Relaxed structures: I-43d Sc4C3(110) on F-43m GaAs(110)

2 cells of Sc4C3(110) on 3 of GaAs(110), with [001] along [1-1-2]; the film is strained by −3.8% and −3.8% in the plane and +2.5% along its normal. The learned potential PET-MAD placed the film on the substrate, for up to three pairs of terminations. DFT then relaxed up to 6 Å on each side of the interface, with the rest of the substrate held and the rest of the film rigid, and the same atoms of each slab alone.

The interface (36 As, 54 C, 36 Ga and 72 Sc atoms), relaxed in r2SCAN+rVV10:
198
Lattice="3.9949 5.6497 0 -7.9899 5.6497 0 0 0 60.48" pbc="T T F"
As -0.008 1.229 7.006
As -4.003 6.878 7.006
As -0.008 6.878 7.006
Ga -2.005 2.421 7.675
Ga -6 8.071 7.675
Ga -2.005 8.071 7.675
Ga -0.001 0.015 9.159
Ga -3.996 5.665 9.159
Ga -0.001 5.665 9.159
As -5.995 4.246 9.259
As -2 4.246 9.259
As 1.995 4.246 9.259
As -0.001 1.387 11.225
As -3.996 7.037 11.225
As -0.001 7.037 11.225
Ga -1.998 2.811 11.257
Ga -5.993 8.46 11.257
Ga -1.998 8.46 11.257
Ga 0 0 13.238
As -5.992 4.237 13.238
As -1.998 4.237 13.238
As 1.998 4.237 13.238
Ga -3.995 5.65 13.238
Ga 0 5.65 13.238
As 0 1.412 15.236
Ga -1.998 2.825 15.236
Ga 1.998 2.825 15.236
As -3.995 7.062 15.236
As 0 7.062 15.236
Ga -1.998 8.475 15.236
Ga 0 0 17.233
As -5.992 4.237 17.233
As -1.998 4.237 17.233
As 1.998 4.237 17.233
Ga -3.995 5.65 17.233
Ga 0 5.65 17.233
As 0 1.412 19.231
Ga -1.998 2.825 19.231
Ga 1.998 2.825 19.231
As -3.995 7.062 19.231
As 0 7.062 19.231
Ga -1.998 8.475 19.231
Ga 0 0 21.228
As -5.992 4.237 21.228
As -1.998 4.237 21.228
As 1.998 4.237 21.228
Ga -3.995 5.65 21.228
Ga 0 5.65 21.228
As 0 1.412 23.226
Ga -1.998 2.825 23.226
Ga 1.998 2.825 23.226
As -3.995 7.062 23.226
As 0 7.062 23.226
Ga -1.998 8.475 23.226
As -1.983 4.316 25.112
As 1.961 4.21 25.199
As -6.01 4.256 25.209
Ga 3.962 5.606 25.225
Ga 0.014 5.692 25.235
Ga -4.008 5.687 25.319
Ga -1.918 2.922 27.049
As 0.027 7.239 27.132
Ga -6.021 8.374 27.125
Ga -2.064 8.528 27.201
As -0.038 1.31 27.294
As -4.017 6.984 27.471
As -1.641 4.378 28.89
As 1.794 4.231 28.994
Ga 0.367 6.07 29.239
Ga 3.838 5.514 29.395
As -2.128 9.615 29.389
Ga -4.869 6.168 29.968
Sc -2.111 6.778 30.113
Sc -0.061 2.449 30.248
Sc -3.276 3.493 30.66
C -0.05 6.92 30.993
Sc -4.607 9.122 30.967
C -5.948 7.313 31.072
C -3.433 5.596 31.413
C 3.326 5.865 31.398
C -1.03 3.288 32.061
Sc 0.559 4.761 32.231
Sc -5.566 4.667 32.304
C -3.07 8.802 32.532
Sc -2.143 1.535 32.633
Sc 0.802 1.687 32.852
Sc -4.301 7.111 32.929
Sc -1.2 7.34 32.878
Sc -2.388 4.709 33.224
Sc -4.342 10.406 33.447
C -4.075 3.381 33.572
C 1.839 3.474 33.659
C -0.172 5.748 34.085
C -6.12 5.787 34.131
C -1.086 1.185 34.624
C -3.1 6.786 34.756
Sc -0.401 3.289 34.908
Sc -2.412 8.881 34.921
Sc -4.357 5.13 35.422
Sc 1.608 5.182 35.374
Sc 0.665 7.999 35.413
Sc -5.37 8.02 35.468
Sc -7.377 6.112 35.944
Sc -1.382 6.089 35.927
C -2.093 4.015 36.173
C -4.09 9.665 36.173
C 0.87 2.921 36.735
C -1.128 8.571 36.735
C -5.105 6.138 37.293
C 0.887 6.137 37.293
Sc -1.379 1.851 37.531
Sc -3.376 7.5 37.531
Sc -0.268 4.395 38.017
Sc -2.266 10.045 38.017
Sc -3.265 4.396 38.056
Sc 2.728 4.396 38.056
Sc -6.371 7.499 38.541
Sc -0.379 7.499 38.541
C -0.112 0.489 38.777
C -2.11 6.139 38.777
C -2.131 2.916 39.338
C -4.128 8.566 39.338
C -5.094 4.017 39.903
C 0.898 4.017 39.903
Sc -4.383 6.098 40.142
Sc 1.609 6.098 40.142
Sc -0.359 2.346 40.623
Sc -2.356 7.996 40.623
Sc -1.356 5.171 40.665
Sc -3.353 10.82 40.665
Sc -3.386 3.274 41.148
Sc -5.383 8.924 41.148
C -6.088 6.84 41.389
C -0.095 6.84 41.389
C -3.125 5.746 41.951
C 2.867 5.746 41.951
C -1.11 3.313 42.508
C -3.108 8.962 42.508
Sc -5.374 4.676 42.747
Sc 0.619 4.676 42.747
Sc -4.263 7.22 43.232
Sc 1.729 7.22 43.232
Sc 0.73 1.571 43.272
Sc -1.267 7.22 43.272
Sc -2.376 4.674 43.757
Sc -4.374 10.324 43.757
C -4.107 3.314 43.993
C 1.885 3.314 43.993
C -6.126 5.741 44.553
C -0.133 5.741 44.553
C -1.099 1.192 45.119
C -3.097 6.842 45.119
Sc -0.388 3.273 45.358
Sc -2.386 8.923 45.358
Sc -4.354 5.171 45.839
Sc 1.639 5.171 45.839
Sc -5.351 7.996 45.88
Sc 0.642 7.996 45.88
Sc -7.381 6.099 46.364
Sc -1.388 6.099 46.364
C -2.093 4.015 46.605
C -4.09 9.665 46.605
C 0.87 2.921 47.166
C -1.128 8.571 47.166
C -5.105 6.138 47.724
C 0.887 6.137 47.724
Sc -1.379 1.851 47.963
Sc -3.376 7.5 47.963
Sc -6.261 4.427 48.419
Sc -0.268 4.427 48.419
Sc -3.266 4.398 48.521
Sc 2.726 4.398 48.521
Sc -6.368 7.523 48.934
Sc -0.376 7.523 48.934
C -0.109 0.494 49.248
C -2.106 6.144 49.248
C -2.224 2.849 49.862
C -4.222 8.499 49.862
C -5.005 3.975 50.134
C 0.987 3.975 50.134
Sc -4.431 6.094 50.606
Sc 1.561 6.094 50.606
Sc -0.319 2.413 50.939
Sc -2.316 8.063 50.939
Sc -1.394 5.091 51.199
Sc -3.391 10.741 51.199
Sc -3.581 3.251 51.723
Sc -5.578 8.901 51.723
C -6.29 6.772 52.051
C -0.297 6.772 52.051
C -3.251 5.563 52.384
C 2.741 5.563 52.384
C -0.312 3.465 52.888
C -2.309 9.115 52.888
Sc -5.24 5.305 53.349
Sc 0.752 5.305 53.349
Sc -0.004 1.458 53.511
Sc -2.002 7.107 53.511

The strained slab of I-43d Sc4C3(110) alone (54 C and 72 Sc atoms), relaxed in r2SCAN+rVV10:
126
Lattice="3.9949 5.6497 0 -7.9899 5.6497 0 0 0 38.4" pbc="T T F"
Sc -0.248 1.635 7.618
Sc -2.246 7.28 7.618
Sc -2.81 3.658 7.689
Sc -4.802 9.313 7.689
C -6.301 7.87 8.275
C -0.308 7.859 8.274
C -3.256 5.548 8.712
C 2.744 5.551 8.713
C -1.165 3.083 9.032
C -3.161 8.732 9.031
Sc -5.291 4.349 9.346
Sc 0.702 4.348 9.343
Sc -4.421 7.142 9.895
Sc 1.572 7.14 9.896
Sc 0.687 1.576 10.22
Sc -1.309 7.226 10.22
Sc -2.36 4.569 10.483
Sc -4.357 10.219 10.485
C -4.211 3.322 11.031
C 1.78 3.322 11.031
C -6.183 5.601 11.219
C -0.19 5.601 11.22
C -1.12 1.195 11.849
C -3.117 6.845 11.848
Sc -0.369 3.275 12.23
Sc -2.367 8.924 12.23
Sc -4.358 5.152 12.596
Sc 1.634 5.152 12.597
Sc -5.334 7.985 12.738
Sc 0.659 7.985 12.739
Sc -7.398 6.065 13.113
Sc -1.405 6.065 13.113
C -2.109 4.006 13.436
C -4.107 9.656 13.436
C 0.853 2.912 13.997
C -1.144 8.562 13.997
C -5.122 6.128 14.555
C 0.871 6.128 14.555
Sc -1.395 1.841 14.793
Sc -3.393 7.491 14.793
Sc -3.281 4.386 15.319
Sc -0.284 4.386 15.279
Sc 2.711 4.386 15.319
Sc -2.282 10.035 15.279
Sc -6.388 7.489 15.803
Sc -0.395 7.489 15.803
C -0.129 0.48 16.039
C -2.126 6.129 16.039
C -2.147 2.907 16.6
C -4.145 8.556 16.6
C -5.111 4.008 17.165
C 0.882 4.008 17.165
Sc -4.4 6.089 17.404
Sc 1.593 6.089 17.404
Sc -0.375 2.337 17.885
Sc -1.372 5.161 17.927
Sc -2.373 7.987 17.885
Sc -3.369 10.811 17.927
Sc -3.402 3.265 18.41
Sc -5.4 8.915 18.41
C -6.104 6.831 18.651
C -0.112 6.831 18.651
C -3.141 5.737 19.213
C 2.851 5.737 19.213
C -1.127 3.303 19.77
C -3.124 8.953 19.77
Sc -5.39 4.666 20.009
Sc 0.602 4.666 20.009
Sc 0.714 1.561 20.534
Sc -4.279 7.21 20.495
Sc -1.284 7.211 20.534
Sc 1.713 7.21 20.495
Sc -2.393 4.665 21.019
Sc -4.39 10.314 21.019
C -4.123 3.304 21.255
C 1.869 3.304 21.255
C -6.142 5.732 21.816
C -0.15 5.732 21.816
C -1.116 1.183 22.381
C -3.113 6.832 22.381
Sc -0.405 3.264 22.62
Sc -2.402 8.914 22.62
Sc -4.37 5.162 23.101
Sc 1.622 5.162 23.101
Sc -5.367 7.986 23.143
Sc 0.625 7.986 23.143
Sc -7.397 6.09 23.626
Sc -1.405 6.09 23.626
C -2.109 4.006 23.867
C -4.107 9.656 23.867
C 0.853 2.912 24.429
C -1.144 8.562 24.429
C -5.122 6.128 24.986
C 0.871 6.128 24.986
Sc -1.395 1.841 25.225
Sc -3.393 7.491 25.225
Sc -0.285 4.418 25.681
Sc -2.282 10.068 25.681
Sc -3.283 4.389 25.783
Sc 2.71 4.389 25.783
Sc -6.385 7.514 26.197
Sc -0.392 7.514 26.197
C -0.125 0.485 26.51
C -2.123 6.135 26.51
C -2.241 2.84 27.125
C -4.238 8.489 27.125
C -5.022 3.965 27.396
C 0.971 3.965 27.396
Sc -4.447 6.084 27.869
Sc 1.545 6.084 27.869
Sc -0.335 2.404 28.201
Sc -2.333 8.054 28.201
Sc -1.41 5.082 28.461
Sc -3.408 10.732 28.461
Sc -3.597 3.242 28.985
Sc -5.595 8.892 28.985
C -6.306 6.763 29.313
C -0.314 6.763 29.313
C -3.268 5.553 29.646
C 2.725 5.553 29.646
C -0.328 3.456 30.15
C -2.325 9.106 30.15
Sc -5.256 5.296 30.611
Sc 0.736 5.296 30.611
Sc -0.021 1.448 30.773
Sc -2.018 7.098 30.773

The interface (36 As, 54 C, 36 Ga and 72 Sc atoms), relaxed in r2SCAN+rVV10:
198
Lattice="3.9949 5.6497 0 -7.9899 5.6497 0 0 0 60.48" pbc="T T F"
As -0.008 1.229 6.784
As -4.003 6.878 6.784
As -0.008 6.878 6.784
Ga -2.005 2.421 7.453
Ga -6 8.071 7.453
Ga -2.005 8.071 7.453
Ga -0.001 0.015 8.937
Ga -3.996 5.665 8.937
Ga -0.001 5.665 8.937
As -5.995 4.246 9.037
As -2 4.246 9.037
As 1.995 4.246 9.037
As -0.001 1.387 11.003
Ga -1.998 2.811 11.034
As -3.996 7.037 11.003
As -0.001 7.037 11.003
Ga -5.993 8.46 11.034
Ga -1.998 8.46 11.034
Ga 0 0 13.016
As -5.992 4.237 13.016
As -1.998 4.237 13.016
As 1.998 4.237 13.016
Ga -3.995 5.65 13.016
Ga 0 5.65 13.016
As 0 1.412 15.014
Ga -1.998 2.825 15.014
Ga 1.998 2.825 15.014
As -3.995 7.062 15.014
As 0 7.062 15.014
Ga -1.998 8.475 15.014
Ga 0 0 17.011
As -5.992 4.237 17.011
As -1.998 4.237 17.011
As 1.998 4.237 17.011
Ga -3.995 5.65 17.011
Ga 0 5.65 17.011
As 0 1.412 19.009
Ga -1.998 2.825 19.009
Ga 1.998 2.825 19.009
As -3.995 7.062 19.009
As 0 7.062 19.009
Ga -1.998 8.475 19.009
Ga 0 0 21.006
As -5.992 4.237 21.006
As -1.998 4.237 21.006
As 1.998 4.237 21.006
Ga -3.995 5.65 21.006
Ga 0 5.65 21.006
As 0 1.412 23.004
Ga -1.998 2.825 23.004
Ga 1.998 2.825 23.004
As -3.995 7.062 23.004
As 0 7.062 23.004
Ga -1.998 8.475 23.004
As -5.976 4.307 24.915
As -2.018 4.211 24.991
As 2.026 4.244 24.99
Ga 0.003 5.582 24.952
Ga -3.969 5.692 25.044
Ga -0.001 0.073 25.105
Ga -1.9 2.757 26.95
Ga -6.041 8.375 26.888
Ga -1.997 8.577 26.876
As 0.007 7.044 26.987
As -3.951 7.131 27.035
As 0.008 1.263 27.275
Ga -0.07 5.103 28.476
As -5.783 4.293 28.796
As -2.271 4.296 28.892
As 1.679 3.672 29.176
Ga -4.015 5.949 29.255
Sc -0.087 7.842 29.927
Sc -6.605 6.623 30.233
Ga 2.659 5.455 30.529
Sc -3.099 8.617 30.569
Sc -0.849 3.102 30.862
C -4.559 6.879 30.957
C 1.563 6.981 31.142
C -1.392 7.731 31.671
C -3.777 10.338 31.834
C 0.637 2.024 31.992
C -1.534 4.399 32.496
Sc -5.374 8.811 32.462
Sc -3.234 3.08 32.674
Sc -3.213 6.129 32.678
Sc -0.207 6.074 32.778
Sc -6.19 6.09 33.025
Sc 2.802 6.28 33.08
Sc -2.154 8.677 33.512
Sc -0.144 3.143 33.737
C -4.479 4.509 33.819
C 1.61 4.534 33.878
C -4.366 7.754 34.187
C -2.353 2.072 34.407
C -1.402 6.675 34.751
C 0.601 0.911 34.906
Sc -2.158 4.603 35.074
Sc -4.177 10.171 35.176
Sc -6.12 8.27 35.602
Sc -0.152 8.311 35.625
Sc -5.182 5.451 35.687
Sc 0.814 5.508 35.655
Sc -3.116 7.352 36.038
Sc -1.126 1.701 36.185
C -0.435 3.785 36.381
C -2.433 9.435 36.381
C -3.398 4.88 36.943
C 2.595 4.88 36.943
C -5.412 7.313 37.5
C 0.58 7.313 37.5
Sc -7.141 5.95 37.739
Sc -1.149 5.95 37.739
Sc -2.26 3.406 38.225
Sc -4.257 9.056 38.225
Sc 0.737 3.405 38.264
Sc -1.26 9.055 38.264
Sc -4.146 5.952 38.749
Sc 1.846 5.952 38.749
C -0.418 1.662 38.985
C -2.416 7.312 38.985
C -6.389 4.885 39.546
C -0.397 4.885 39.546
C -3.426 3.784 40.111
C 2.566 3.784 40.111
Sc -6.134 7.352 40.35
Sc -0.142 7.352 40.35
Sc -2.169 5.455 40.831
Sc 3.823 5.454 40.831
Sc -1.172 2.63 40.873
Sc -3.17 8.28 40.873
Sc -5.134 4.527 41.356
Sc 0.858 4.527 41.356
C -4.43 6.61 41.597
C 1.562 6.61 41.597
C 0.597 2.055 42.158
C -1.4 7.704 42.158
C -1.417 4.488 42.716
C -3.415 10.138 42.716
Sc -3.146 3.125 42.955
Sc -5.144 8.775 42.955
Sc -6.255 6.231 43.44
Sc -0.262 6.231 43.44
Sc -3.258 6.23 43.48
Sc 2.735 6.23 43.48
Sc -0.152 3.127 43.965
Sc -2.149 8.777 43.965
C -4.413 4.487 44.2
C 1.579 4.487 44.2
C -2.394 2.06 44.761
C -4.392 7.709 44.761
C 0.569 0.959 45.327
C -1.429 6.609 45.327
Sc -2.139 4.527 45.566
Sc -4.137 10.177 45.566
Sc 1.826 2.63 46.046
Sc -0.172 8.279 46.046
Sc -5.167 5.455 46.088
Sc 0.825 5.455 46.088
Sc -1.14 1.702 46.572
Sc -3.137 7.351 46.572
C -0.435 3.785 46.813
C -2.433 9.435 46.813
C -3.398 4.88 47.374
C 2.595 4.88 47.374
C -5.412 7.313 47.932
C 0.58 7.313 47.932
Sc -7.141 5.95 48.17
Sc -1.149 5.95 48.17
Sc -2.266 3.408 48.581
Sc -4.263 9.057 48.581
Sc 0.753 3.429 48.694
Sc -1.244 9.079 48.694
Sc -4.12 5.912 49.184
Sc 1.873 5.912 49.184
C -0.458 1.698 49.328
C -2.455 7.348 49.328
C -6.34 4.915 49.999
C -0.347 4.915 49.999
C -3.393 3.826 50.444
C 2.599 3.826 50.444
Sc -6.063 7.359 50.773
Sc -0.071 7.359 50.773
Sc -1.227 2.734 51.079
Sc -3.225 8.384 51.079
Sc -2.211 5.506 51.521
Sc 3.781 5.506 51.521
Sc -5.044 4.417 51.865
Sc 0.948 4.417 51.865
C -4.391 6.626 52.216
C 1.601 6.626 52.216
C 0.528 2.023 52.431
C -1.469 7.673 52.431
C -0.994 4.518 53.092
C -2.991 10.168 53.092
Sc -6.156 6.438 53.64
Sc -0.164 6.439 53.64
Sc -1.075 2.495 53.733
Sc -3.072 8.145 53.733

The strained slab of I-43d Sc4C3(110) alone (54 C and 72 Sc atoms), relaxed in r2SCAN+rVV10:
126
Lattice="3.9949 5.6497 0 -7.9899 5.6497 0 0 0 38.4" pbc="T T F"
Sc -6.274 6.299 7.602
Sc -0.281 6.299 7.602
Sc -0.845 2.823 7.685
Sc -2.842 8.473 7.685
C -4.373 7.052 8.228
C 1.62 7.052 8.228
C 0.77 2.019 8.879
C -1.228 7.669 8.879
C -1.235 4.549 9.045
C -3.233 10.199 9.045
Sc -3.141 3.215 9.447
Sc -5.138 8.865 9.447
Sc -3.018 6.234 9.806
Sc 2.974 6.234 9.806
Sc -5.935 6.244 10.244
Sc 0.058 6.243 10.244
Sc -0.032 3.237 10.542
Sc -2.03 8.886 10.542
C -4.24 4.563 10.896
C 1.752 4.563 10.896
C -2.242 2.142 11.292
C -4.24 7.792 11.292
C -7.23 6.609 11.963
C -1.238 6.609 11.963
Sc -2.053 4.574 12.181
Sc -4.05 10.224 12.181
Sc -6.007 8.323 12.635
Sc -0.015 8.323 12.635
Sc -5.017 5.47 12.781
Sc 0.975 5.47 12.781
Sc -1.004 1.744 13.104
Sc -3.001 7.394 13.104
C -0.293 3.801 13.431
C -2.291 9.451 13.431
C -3.256 4.895 13.993
C 2.736 4.895 13.993
C -5.271 7.329 14.55
C 0.722 7.329 14.55
Sc -7 5.966 14.789
Sc -1.007 5.966 14.789
Sc -2.118 3.422 15.274
Sc 0.879 3.421 15.314
Sc -4.115 9.071 15.274
Sc -1.119 9.071 15.314
Sc -4.005 5.968 15.799
Sc 1.988 5.967 15.799
C -0.276 1.678 16.035
C -2.274 7.328 16.035
C -6.247 4.901 16.595
C -0.255 4.901 16.595
C -3.284 3.8 17.161
C -5.282 9.449 17.161
Sc -5.993 7.368 17.4
Sc 0 7.368 17.4
Sc -1.03 2.646 17.922
Sc -2.027 5.47 17.881
Sc -3.028 8.295 17.922
Sc -4.025 11.12 17.881
Sc -4.993 4.542 18.406
Sc 1 4.542 18.406
C -4.288 6.626 18.647
C 1.704 6.626 18.647
C 0.739 2.071 19.208
C -1.258 7.72 19.208
C -1.276 4.504 19.766
C -3.273 10.154 19.766
Sc -3.005 3.141 20.005
Sc -5.002 8.791 20.005
Sc -6.113 6.246 20.49
Sc -3.116 6.246 20.53
Sc -0.12 6.247 20.49
Sc 2.876 6.246 20.53
Sc -0.01 3.143 21.015
Sc -2.007 8.792 21.015
C -4.271 4.503 21.25
C 1.721 4.503 21.25
C -2.253 2.076 21.811
C -4.25 7.725 21.811
C -7.279 6.625 22.376
C -1.287 6.625 22.376
Sc -1.998 4.543 22.615
Sc -3.995 10.193 22.615
Sc -5.025 5.471 23.138
Sc 0.967 5.471 23.138
Sc -6.022 8.295 23.096
Sc -0.03 8.295 23.096
Sc -0.998 1.718 23.622
Sc -2.995 7.367 23.622
C -0.293 3.801 23.862
C -2.291 9.451 23.862
C -3.256 4.895 24.424
C 2.736 4.895 24.424
C -5.271 7.329 24.982
C 0.722 7.329 24.982
Sc -7 5.966 25.22
Sc -1.007 5.966 25.22
Sc -2.124 3.423 25.631
Sc -4.121 9.073 25.631
Sc 0.895 3.445 25.744
Sc -1.103 9.094 25.744
Sc -3.978 5.928 26.234
Sc 2.014 5.928 26.234
C -0.316 1.714 26.377
C -2.314 7.364 26.377
C -6.198 4.931 27.049
C -0.206 4.931 27.049
C -3.252 3.842 27.493
C -5.249 9.492 27.493
Sc -5.922 7.375 27.823
Sc 0.071 7.375 27.823
Sc -1.086 2.75 28.128
Sc -3.083 8.4 28.128
Sc -2.069 5.521 28.571
Sc -4.067 11.171 28.571
Sc -4.903 4.433 28.915
Sc 1.09 4.433 28.915
C -4.25 6.641 29.266
C 1.743 6.641 29.266
C 0.67 2.039 29.48
C -1.328 7.689 29.48
C -0.852 4.534 30.142
C -2.85 10.183 30.142
Sc -6.015 6.454 30.69
Sc -0.022 6.454 30.69
Sc -0.933 2.511 30.783
Sc -2.931 8.161 30.783
